Relaxed crystal structures

Mg3NF3 (Pm-3m), relaxed in PBE:
{"group": "Pm-3m", "cell": {"a": 4.261}, "sites": [["Mg", "3c", 0, 0.5, 0.5], ["N", "1b", 0.5, 0.5, 0.5], ["F", "3d", 0.5, 0, 0]]}

Mg2NF (I41/amd), relaxed in PBE:
{"group": "I4_1/amd", "origin": 1, "cell": {"a": 4.218, "c": 10.182}, "sites": [["N", "4a", 0, 0, 0], ["F", "4b", 0, 0, 0.5], ["Mg", "8e", 0, 0, 0.2119]]}

Mg2NBr (Pna21), relaxed in PBE:
{"group": "Pna2_1", "cell": {"a": 6.427, "b": 7.963, "c": 6.186}, "sites": [["N", "4a", 0.0608, 0.1271, 0], ["Br", "4a", 0.0774, 0.6241, 0.9951], ["Mg", "4a", 0.0306, 0.0636, 0.312], ["Mg", "4a", 0.1409, 0.6855, 0.4441]]}

Mg2SF2 (P-3m1), relaxed in PBE:
{"group": "P-3m1", "cell": {"a": 3.645, "c": 5.877}, "sites": [["S", "1a", 0, 0, 0], ["Mg", "2d", "1/3", "2/3", 0.2594], ["F", "2d", "1/3", "2/3", 0.6157]]}

Mg9S8F2 (R-3m), relaxed in PBE:
{"group": "R-3m", "cell": {"a": 3.689, "c": 80.922}, "sites": [["Mg", "3a", 0, 0, 0], ["Mg", "6c", 0, 0, 0.704], ["Mg", "6c", 0, 0, 0.408], ["Mg", "6c", 0, 0, 0.112], ["Mg", "6c", 0, 0, 0.8161], ["S", "6c", 0, 0, 0.352], ["S", "6c", 0, 0, 0.056], ["S", "6c", 0, 0, 0.76], ["S", "6c", 0, 0, 0.464], ["F", "6c", 0, 0, 0.1584]]}

MgS (P63mc), relaxed in PBE:
{"group": "P6_3mc", "cell": {"a": 4.055, "c": 6.491}, "sites": [["Mg", "2b", "1/3", "2/3", 0], ["S", "2b", "1/3", "2/3", 0.381]]}

Mg3S2F2 (R-3m), relaxed in PBE:
{"group": "R-3m", "cell": {"a": 3.832, "c": 29.581}, "sites": [["Mg", "3a", 0, 0, 0], ["Mg", "6c", 0, 0, 0.2114], ["S", "6c", 0, 0, 0.2876], ["F", "6c", 0, 0, 0.1428]]}

Mg5S4F2 (P-4m2), relaxed in PBE:
{"group": "P-4m2", "cell": {"a": 3.678, "c": 13.298}, "sites": [["Mg", "1a", 0, 0, 0], ["Mg", "2g", 0, 0.5, 0.2104], ["Mg", "2g", 0, 0.5, 0.6018], ["S", "2g", 0, 0.5, 0.4029], ["S", "2g", 0, 0.5, 0.7989], ["F", "2g", 0, 0.5, 0.054]]}

Mg9S8F2 (P-4m2), relaxed in PBE:
{"group": "P-4m2", "cell": {"a": 3.741, "c": 24.41}, "sites": [["Mg", "1a", 0, 0, 0], ["S", "2g", 0, 0.5, 0.0633], ["Mg", "2f", 0.5, 0.5, 0.1263], ["F", "2g", 0, 0.5, 0.8451], ["Mg", "2g", 0, 0.5, 0.7624], ["S", "2g", 0, 0.5, 0.232], ["S", "2g", 0, 0.5, 0.6588], ["Mg", "2g", 0, 0.5, 0.3389], ["Mg", "2g", 0, 0.5, 0.5525], ["S", "2g", 0, 0.5, 0.4464]]}
